Relaxed structures from a DFT study of the aqueous cleavage of the Si-O bond of SiH(OH)2-OSiH3 (a cluster model of hydrogen silsesquioxane) by HF; 3 further explicit waters

They can include metastable forms and fragments. Learned potentials proposed many of the starting structures.

The reactants' complex (1 F, 13 H, 6 O and 2 Si atoms, singlet), relaxed in B3LYP-D4 in a continuum of water:
22
pbc="F F F"
O -1.328 -1.185 0.032
Si 0.118 -1.874 0.406
O 0.771 -1.17 1.73
O 1.064 -1.724 -0.912
Si 2.076 -0.848 -1.87
F 0.072 1.408 2.086
O -2.452 0.307 1.937
O -1.254 1.04 -1.595
O 0.354 2.387 -0.036
H -1.83 -0.723 0.763
H -0.01 -3.31 0.691
H 0.592 -0.216 1.904
H 1.363 -0.469 -3.113
H 3.251 -1.687 -2.205
H 2.52 0.377 -1.162
H 0.219 1.879 1.08
H -2.695 -0.144 2.761
H -1.629 0.797 2.146
H -0.931 0.838 -2.487
H -1.315 0.171 -1.131
H 1.272 2.265 -0.33
H -0.228 1.882 -0.694

The products' complex (1 F, 13 H, 6 O and 2 Si atoms, singlet), relaxed in B3LYP-D4 in a continuum of water:
22
pbc="F F F"
O -0.963 -2.186 0.676
Si 0.623 -2.204 1.011
O 1.175 -0.967 1.903
O 0.43 0.979 -1.344
Si 1.75 0.593 -2.268
F 1.427 -2.202 -0.403
O 0.448 1.526 1.266
O -1.94 -0.198 -0.81
O -2.24 1.433 1.406
H -1.365 -1.475 0.102
H 0.956 -3.456 1.694
H 0.935 -0.022 1.697
H 2.911 0.257 -1.409
H 2.115 1.74 -3.139
H 1.382 -0.557 -3.125
H 0.545 1.274 -0.401
H -0.533 1.588 1.428
H 0.855 2.3 1.683
H -2.528 -0.382 -1.558
H -1.121 0.216 -1.183
H -2.56 0.901 2.151
H -2.303 0.84 0.622

An intermediate (1 F, 13 H, 6 O and 2 Si atoms, singlet), relaxed in B3LYP-D4 in a continuum of water:
22
pbc="F F F"
O -1.336 0.917 -1.026
Si -1.355 0.644 0.642
O -1.207 -0.946 1.196
O 0.427 0.829 0.693
Si 1.258 1.974 1.543
F -3.094 0.48 0.606
O 0.6 -2.795 0.361
O 1.743 -0.792 -0.747
O 0.441 -0.069 -2.826
H -0.115 -2.195 0.7
H -1.516 1.771 1.595
H -2.067 -1.379 1.306
H 1.016 1.847 3.003
H 0.876 3.345 1.12
H 2.699 1.762 1.267
H -2.225 0.897 -1.413
H 0.156 -3.419 -0.234
H 1.315 -0.616 -1.662
H 1.261 -0.104 -0.136
H 1.378 -1.688 -0.407
H -0.27 0.31 -2.245
H 0.013 -0.775 -3.336

An intermediate (1 F, 13 H, 6 O and 2 Si atoms, singlet), relaxed in B3LYP-D4 in a continuum of water:
22
pbc="F F F"
O -2.33 -0.138 -1.634
Si -2.008 0.79 -0.29
O -1.601 0.023 1.141
O -0.156 0.523 -0.813
Si 0.474 -0.607 -1.896
F -3.638 1.005 0.138
O 1.491 1.842 0.574
O 2.69 -0.253 1.736
O 0.409 -1.737 1.75
H -3.265 -0.342 -1.784
H -1.738 2.23 -0.406
H -2.33 -0.053 1.776
H 0.104 -0.252 -3.28
H 1.942 -0.518 -1.726
H 0.003 -1.962 -1.546
H 0.525 1.088 -0.264
H 2.031 1.126 1.013
H 2.113 2.351 0.031
H 3.344 -0.663 1.15
H 1.904 -0.86 1.714
H 0.36 -2.469 1.117
H -0.323 -1.125 1.496
